Relaxed crystal structures

Sr3AsCl3 (Pm-3m), relaxed in r2SCAN:
{"group": "Pm-3m", "cell": {"a": 6.087}, "sites": [["As", "1a", 0, 0, 0], ["Sr", "3d", 0.5, 0, 0], ["Cl", "3c", 0, 0.5, 0.5]]}

Sr2LaSiCl3 (P4/mmm), relaxed in r2SCAN:
{"group": "P4/mmm", "cell": {"a": 6.101, "c": 6.003}, "sites": [["Si", "1a", 0, 0, 0], ["La", "1b", 0, 0, 0.5], ["Sr", "2f", 0, 0.5, 0], ["Cl", "1c", 0.5, 0.5, 0], ["Cl", "2e", 0, 0.5, 0.5]]}

SrLaBiCl2 (P3m1), relaxed in r2SCAN:
{"group": "P3m1", "cell": {"a": 4.803, "c": 8.067}, "sites": [["Bi", "1a", 0, 0, 0], ["La", "1b", "1/3", "2/3", 0.2175], ["Cl", "1c", "2/3", "1/3", 0.3609], ["Cl", "1b", "1/3", "2/3", 0.6], ["Sr", "1c", "2/3", "1/3", 0.7501]]}

Sr4La3Sb4Cl6 (R-3m), relaxed in r2SCAN:
{"group": "R-3m", "cell": {"a": 4.755, "c": 83.612}, "sites": [["La", "3a", 0, 0, 0], ["La", "6c", 0, 0, 0.2883], ["Sb", "6c", 0, 0, 0.3551], ["Sb", "6c", 0, 0, 0.0653], ["Sr", "6c", 0, 0, 0.4236], ["Sr", "6c", 0, 0, 0.1922], ["Cl", "6c", 0, 0, 0.23], ["Cl", "6c", 0, 0, 0.4612], ["Cl", "6c", 0, 0, 0.1545]]}

Sr4La3Te4Cl6 (R-3m), relaxed in r2SCAN:
{"group": "R-3m", "cell": {"a": 4.724, "c": 83.325}, "sites": [["La", "3a", 0, 0, 0], ["La", "6c", 0, 0, 0.2908], ["Te", "6c", 0, 0, 0.355], ["Te", "6c", 0, 0, 0.0658], ["Sr", "6c", 0, 0, 0.4225], ["Sr", "6c", 0, 0, 0.1925], ["Cl", "6c", 0, 0, 0.2307], ["Cl", "6c", 0, 0, 0.4605], ["Cl", "6c", 0, 0, 0.1545]]}

Sr3IrCl3 (Pm-3m), relaxed in r2SCAN:
{"group": "Pm-3m", "cell": {"a": 5.944}, "sites": [["Ir", "1a", 0, 0, 0], ["Sr", "3d", 0.5, 0, 0], ["Cl", "3c", 0, 0.5, 0.5]]}

BaSr2Cl6 (I4/mmm), relaxed in r2SCAN:
{"group": "I4/mmm", "cell": {"a": 5.02, "c": 21.42}, "sites": [["Ba", "2a", 0, 0, 0], ["Sr", "4e", 0, 0, 0.3309], ["Cl", "8g", 0, 0.5, 0.0882], ["Cl", "4d", 0, 0.5, 0.25]]}
